Relaxed structures from a DFT study of a free-standing (101) film of 5 cation layers cut from tetragonal (P42/nmc) HfO2; indexed on a 3.6 × 3.6 × 5.2 Å cell, with 4 × (O added as a peroxide) on each face per 45 Å² cell

They can include metastable forms, forms that only their symmetry keeps from distorting, and reference structures, such as a clean host or a free molecule. Many lattices were held, and may come from another functional. Learned potentials proposed many of the starting structures, and made any amorphous part.

A film (20 Hf and 48 O atoms), relaxed in r2SCAN+rVV10:
68
Lattice="7.1306 0 0 3.5653 6.2695 0 0 0 29.6" pbc="T T F"
O 5.19 2.97 6.999
O 0.486 0.666 7.221
O 8.081 5.97 7.169
O 6.622 6.141 7.341
O 2.261 2.982 7.396
O 3.361 5.701 7.641
O 6.074 3.19 8.167
Hf 5.749 1.07 8.324
Hf 4.011 3.886 8.55
Hf 1.957 1.286 8.762
O 9.03 3.483 8.752
Hf 7.327 4.814 8.773
O 3.956 1.844 9.032
O 5.455 5.553 9.381
O 7.221 1.476 9.632
O 8.698 5.898 9.786
O 3.934 3.977 10.581
O 7.031 4.035 10.727
O 2.153 1.462 10.947
Hf 5.451 5.346 11.497
Hf 7.411 2.182 11.622
O 5.439 1.55 11.663
Hf 8.973 5.694 11.82
Hf 3.702 2.445 11.929
O 0.21 0.005 12.019
O 9.063 3.705 12.459
O 7.076 6.174 12.499
O 5.099 3.881 12.864
O 7.465 2.083 13.664
O 3.426 2.198 13.975
O 9.114 5.923 14.032
Hf 8.893 3.484 14.562
O 5.299 5.942 14.614
Hf 3.693 0.271 14.714
Hf 5.224 3.803 14.883
Hf 7.15 0.592 15.033
O 7.18 4.404 14.989
O 5.469 1.868 15.611
O 3.367 4.408 15.567
O 1.436 1.998 15.935
O 3.804 0.195 16.734
O 6.97 0.367 17.132
O 5.404 4.156 17.1
O 8.704 4.073 17.586
Hf 5.208 1.631 17.664
Hf 3.509 4.649 17.777
O 3.471 2.523 17.938
Hf 1.5 1.894 17.977
Hf 7.026 5 18.101
O 6.757 2.607 18.654
O 1.867 0.033 18.864
O 4.967 0.107 19.018
O 3.772 4.445 19.814
O 1.688 2.596 19.968
O 7.017 4.791 20.216
O 4.953 2.235 20.574
O 7.008 0.593 20.847
Hf 6.952 2.79 20.838
Hf 5.145 5.53 20.824
Hf 4.897 0.191 21.05
Hf 3.158 3.006 21.277
O 2.833 0.885 21.432
O 9.111 4.644 21.958
O 6.648 1.093 22.204
O 5.852 4.208 22.258
O 8.421 3.41 22.379
O 4.393 4.377 22.429
O 3.716 1.1 22.601

A film (20 Hf and 48 O atoms), relaxed in r2SCAN+rVV10:
68
Lattice="7.1306 0 0 3.5653 6.2695 0 0 0 29.5" pbc="T T F"
O 7.447 0.672 6.993
O 7.92 5.991 6.995
O 8.37 2.963 7.245
O 6.457 6.12 7.15
O 10.325 5.707 7.408
O 5.649 3.334 7.738
Hf 5.63 1.187 8.037
O 3.742 1.964 8.408
Hf 7.103 4.567 8.384
Hf 1.802 1.297 8.513
O 8.95 3.571 8.457
Hf 3.906 4.056 8.599
O 5.351 5.572 9.252
O 7.051 1.597 9.411
O 8.448 6.071 9.53
O 9.611 5.231 9.913
O 4.194 3.727 10.507
O 7.067 4.078 10.572
O 2.142 1.585 10.682
Hf 7.411 2.201 11.446
Hf 5.475 5.283 11.373
O 5.452 1.54 11.575
Hf 8.971 5.742 11.785
O 0.269 0.009 11.908
Hf 3.665 2.352 11.909
O 3.452 0.037 12.372
O 9.128 3.719 12.386
O 5.126 3.866 12.795
O 7.506 2.084 13.523
O 9.087 5.962 13.931
O 3.464 2.219 13.969
Hf 8.881 3.489 14.468
O 5.288 5.944 14.545
Hf 3.658 0.267 14.655
Hf 5.191 3.811 14.803
Hf 7.147 0.626 14.928
O 7.168 4.408 14.881
O 3.338 4.45 15.475
O 5.517 1.901 15.555
O 1.434 2.001 15.835
O 3.817 0.203 16.654
O 5.388 4.198 17.017
O 6.988 0.389 17.053
O 8.688 4.076 17.484
Hf 5.212 1.643 17.591
Hf 3.485 4.669 17.682
O 3.468 2.536 17.832
Hf 1.495 1.905 17.882
Hf 7.016 5.004 18.022
O 6.755 2.635 18.564
O 1.893 0.066 18.792
O 4.99 0.098 18.929
O 3.781 4.461 19.718
O 1.687 2.617 19.873
O 7.022 4.805 20.134
O 4.953 2.241 20.465
Hf 6.953 2.802 20.748
Hf 5.147 5.545 20.736
O 7.011 0.606 20.763
Hf 4.899 0.201 20.96
Hf 3.161 3.019 21.178
O 2.837 0.898 21.34
O 9.115 4.656 21.867
O 6.642 1.11 22.116
O 5.849 4.215 22.165
O 8.425 3.422 22.286
O 4.391 4.386 22.338
O 3.72 1.128 22.507

A film (20 Hf and 48 O atoms), relaxed in r2SCAN+rVV10:
68
Lattice="7.1306 0 0 3.5653 6.2695 0 0 0 29.1" pbc="T T F"
O 0.711 1.024 6.993
O 4.281 1.031 6.981
O 4.648 4.287 7.024
O 8.241 4.27 7.034
O 3.37 0.275 7.846
O 6.942 0.273 7.87
O 5.459 3.495 7.951
O 9.049 3.477 7.962
Hf 1.718 1.43 8.695
Hf 5.29 1.428 8.677
Hf 3.554 4.584 8.683
Hf 7.125 4.577 8.679
O 3.508 2.368 9.336
O 7.054 2.407 9.296
O 5.373 5.702 9.451
O 8.918 5.706 9.458
O 3.594 4.419 10.775
O 7.15 4.39 10.779
O 1.697 1.622 10.951
O 5.357 1.592 10.984
Hf 3.529 2.463 11.559
Hf 7.092 2.519 11.596
Hf 5.359 5.584 11.565
Hf 8.903 5.652 11.602
O 3.542 0.27 11.972
O 7.176 0.206 12.245
O 5.323 3.696 12.482
O 8.869 3.771 12.484
O 3.358 2.196 13.6
O 7.083 2.336 13.741
O 8.872 6.094 13.841
O 5.493 5.842 13.903
Hf 7.223 0.356 14.43
Hf 8.985 3.462 14.495
Hf 5.461 3.682 14.549
Hf 3.61 0.499 14.672
O 3.575 4.479 14.756
O 7.285 4.496 15.197
O 1.732 1.611 15.478
O 5.022 1.943 15.547
O 6.744 0.128 16.457
O 3.54 0.321 16.806
O 9.136 3.83 16.849
O 5.337 4.313 16.754
Hf 7.28 4.582 17.396
Hf 5.423 1.453 17.473
Hf 1.94 1.71 17.532
O 7.133 2.476 17.513
Hf 3.628 4.822 17.63
O 3.793 2.558 18.202
O 1.415 0.011 18.583
O 8.888 5.906 18.557
O 6.679 4.285 19.397
O 1.736 2.524 19.498
O 3.521 4.647 19.798
O 5.631 1.921 19.859
Hf 3.606 2.63 20.342
O 3.513 0.441 20.415
Hf 5.381 5.386 20.425
Hf 9.203 6.222 20.576
Hf 7.356 2.827 20.788
O 0.538 0.709 21.046
O 8.556 4.447 21.521
O 3.984 0.967 21.725
O 4.739 3.935 21.771
O 2.109 3.2 21.904
O 6.178 4.174 22.011
O 6.725 1.081 22.119

A film (20 Hf and 48 O atoms), relaxed in r2SCAN+rVV10:
68
Lattice="7.1306 0 0 3.5653 6.2695 0 0 0 29.3" pbc="T T F"
O 2.027 3.087 6.979
O 6.292 6.057 7.145
O 6.716 0.771 7.198
O 7.75 6.222 7.329
O 4.944 3.071 7.362
O 3.83 5.802 7.626
O 8.28 3.304 8.153
Hf 1.468 1.167 8.274
Hf 3.218 3.966 8.527
O 5.322 3.573 8.712
Hf 5.269 1.386 8.763
Hf 7.005 4.926 8.769
O 3.269 1.917 8.99
O 8.847 5.669 9.445
O 7.153 1.615 9.595
O 5.586 5.988 9.719
O 3.229 4.009 10.559
O 7.127 4.226 10.796
O 5.138 1.693 10.922
O 1.816 1.568 11.525
Hf 8.946 5.401 11.542
Hf 7.05 2.276 11.583
Hf 5.469 5.746 11.774
Hf 3.52 2.486 11.92
O 7.07 0.049 11.952
O 3.774 0.138 12.424
O 5.107 3.858 12.606
O 9.004 3.784 12.738
O 6.796 2.097 13.617
O 3.525 2.321 14.021
O 5.351 6.214 13.963
O 9.14 5.847 14.287
Hf 5.46 3.47 14.585
Hf 3.723 0.321 14.655
Hf 9.11 3.756 14.796
O 7.158 4.464 14.816
Hf 7.255 0.554 14.9
O 3.848 4.547 15.403
O 5.363 1.661 15.641
O 1.355 2.069 15.82
O 3.152 0.159 16.636
O 5.701 3.844 17.044
O 8.931 4.412 16.96
O 7.146 0.366 17.051
Hf 3.832 4.624 17.54
Hf 5.539 1.78 17.605
O 3.617 2.548 17.687
Hf 1.876 1.503 17.801
Hf 7.247 4.88 17.917
O 7.204 2.516 18.585
O 4.806 0.263 18.758
O 5.494 5.94 18.814
O 2.93 4.851 19.375
O 4.119 4.105 19.825
O 2.131 2.154 19.901
O 7.349 4.629 20.062
O 5.392 1.971 20.737
Hf 7.366 2.607 20.739
Hf 8.764 6.12 20.673
O 7.28 0.31 20.802
Hf 5.575 5.6 20.956
Hf 3.495 2.689 21.282
O 3.511 0.549 21.629
O 9.491 4.454 21.885
O 0.716 0.911 22.025
O 6.247 4.015 22.145
O 8.792 3.219 22.287
O 4.787 4.143 22.321

A film (20 Hf and 48 O atoms), relaxed in r2SCAN+rVV10:
68
Lattice="7.1306 0 0 3.5653 6.2695 0 0 0 29.3" pbc="T T F"
O 4.149 6.197 7.013
O 3.706 0.841 7.053
O 6.253 0.057 7.189
O 4.642 3.144 7.299
O 6.574 5.875 7.457
O 8.996 3.509 7.732
Hf 1.875 1.365 8.069
Hf 3.361 4.739 8.377
O 5.218 3.755 8.511
Hf 5.137 1.468 8.598
O 7.115 2.099 8.611
Hf 7.299 4.216 8.667
O 8.72 5.721 9.28
O 3.252 1.855 9.447
O 4.791 6.209 9.518
O 5.974 5.45 9.964
O 3.403 4.33 10.501
O 7.626 3.852 10.596
O 5.321 1.625 10.771
Hf 8.842 5.464 11.407
Hf 3.484 2.559 11.544
O 1.733 1.56 11.573
Hf 6.983 2.302 11.756
Hf 5.188 5.774 11.827
O 6.86 0.188 12.227
O 7.2 6.145 12.339
O 5.354 3.737 12.378
O 9.21 3.897 12.664
O 3.721 2.202 13.651
O 7.087 2.291 13.742
O 5.222 5.959 13.961
O 8.99 5.857 14.432
Hf 5.333 3.535 14.462
Hf 3.573 0.368 14.612
Hf 8.9 3.703 14.688
Hf 7.141 0.537 14.836
O 7.049 4.484 14.869
O 3.687 4.38 15.338
O 5.391 1.783 15.558
O 1.628 1.867 15.647
O 3.267 0.175 16.636
O 7.122 0.334 16.921
O 8.84 4.193 16.961
O 5.614 3.885 17.074
Hf 5.492 1.77 17.543
Hf 3.721 4.567 17.471
O 3.612 2.512 17.727
Hf 1.861 1.513 17.756
Hf 7.199 4.877 17.893
O 7.155 2.447 18.528
O 4.85 0.219 18.703
O 5.508 6.013 18.799
O 2.937 4.892 19.335
O 4.119 4.133 19.782
O 2.092 2.218 19.852
O 7.32 4.62 20.02
Hf 8.742 6.126 20.632
O 5.36 1.974 20.689
Hf 7.338 2.604 20.701
O 7.257 0.318 20.789
Hf 5.549 5.603 20.923
Hf 3.47 2.707 21.23
O 3.479 0.564 21.567
O 9.467 4.467 21.842
O 0.703 0.928 22.001
O 6.222 4.015 22.111
O 8.77 3.232 22.247
O 4.761 4.144 22.287

A film (20 Hf and 48 O atoms), relaxed in r2SCAN+rVV10:
68
Lattice="7.1306 0 0 3.5653 6.2695 0 0 0 29.6" pbc="T T F"
O 5.517 2.972 7.006
O 3.09 0.671 7.227
O 9.758 5.975 7.174
O 4.085 6.146 7.349
O 8.444 2.985 7.399
O 7.345 5.706 7.646
O 4.635 3.195 8.174
Hf 4.959 1.074 8.329
Hf 6.697 3.891 8.555
Hf 1.62 1.291 8.768
O 8.809 3.487 8.754
Hf 3.38 4.818 8.779
O 6.751 1.849 9.041
O 5.252 5.558 9.388
O 3.487 1.48 9.637
O 9.139 5.902 9.789
O 6.778 3.984 10.586
O 3.674 4.04 10.733
O 1.426 1.467 10.951
Hf 5.256 5.351 11.502
Hf 3.298 2.187 11.627
O 5.268 1.553 11.665
Hf 8.864 5.697 11.823
Hf 7.005 2.448 11.93
O 3.367 0.009 12.025
O 8.775 3.707 12.465
O 3.63 6.181 12.5
O 5.602 3.881 12.864
O 3.243 2.085 13.668
O 7.274 2.204 13.978
O 8.727 5.928 14.035
Hf 8.945 3.486 14.565
O 5.408 5.942 14.609
Hf 7.017 0.275 14.715
Hf 5.484 3.802 14.883
Hf 3.557 0.59 15.033
O 3.529 4.405 14.991
O 5.234 1.87 15.617
O 7.34 4.415 15.564
O 2.132 1.993 15.932
O 6.902 0.196 16.735
O 3.732 0.368 17.132
O 5.306 4.16 17.099
O 9.135 4.069 17.577
Hf 5.499 1.63 17.666
Hf 7.202 4.649 17.776
O 7.236 2.524 17.935
Hf 2.075 1.89 17.974
Hf 3.681 4.996 18.097
O 3.947 2.608 18.649
O 1.703 0.034 18.864
O 5.73 0.097 19.014
O 6.932 4.444 19.811
O 1.886 2.597 19.963
O 3.688 4.789 20.211
O 5.752 2.23 20.562
O 3.696 0.592 20.844
Hf 3.754 2.787 20.833
Hf 5.559 5.528 20.82
Hf 5.807 0.187 21.045
Hf 7.546 3.004 21.271
O 0.74 0.882 21.425
O 8.724 4.641 21.955
O 4.06 1.091 22.2
O 4.854 4.203 22.251
O 2.284 3.406 22.374
O 6.312 4.373 22.426
O 6.988 1.102 22.594
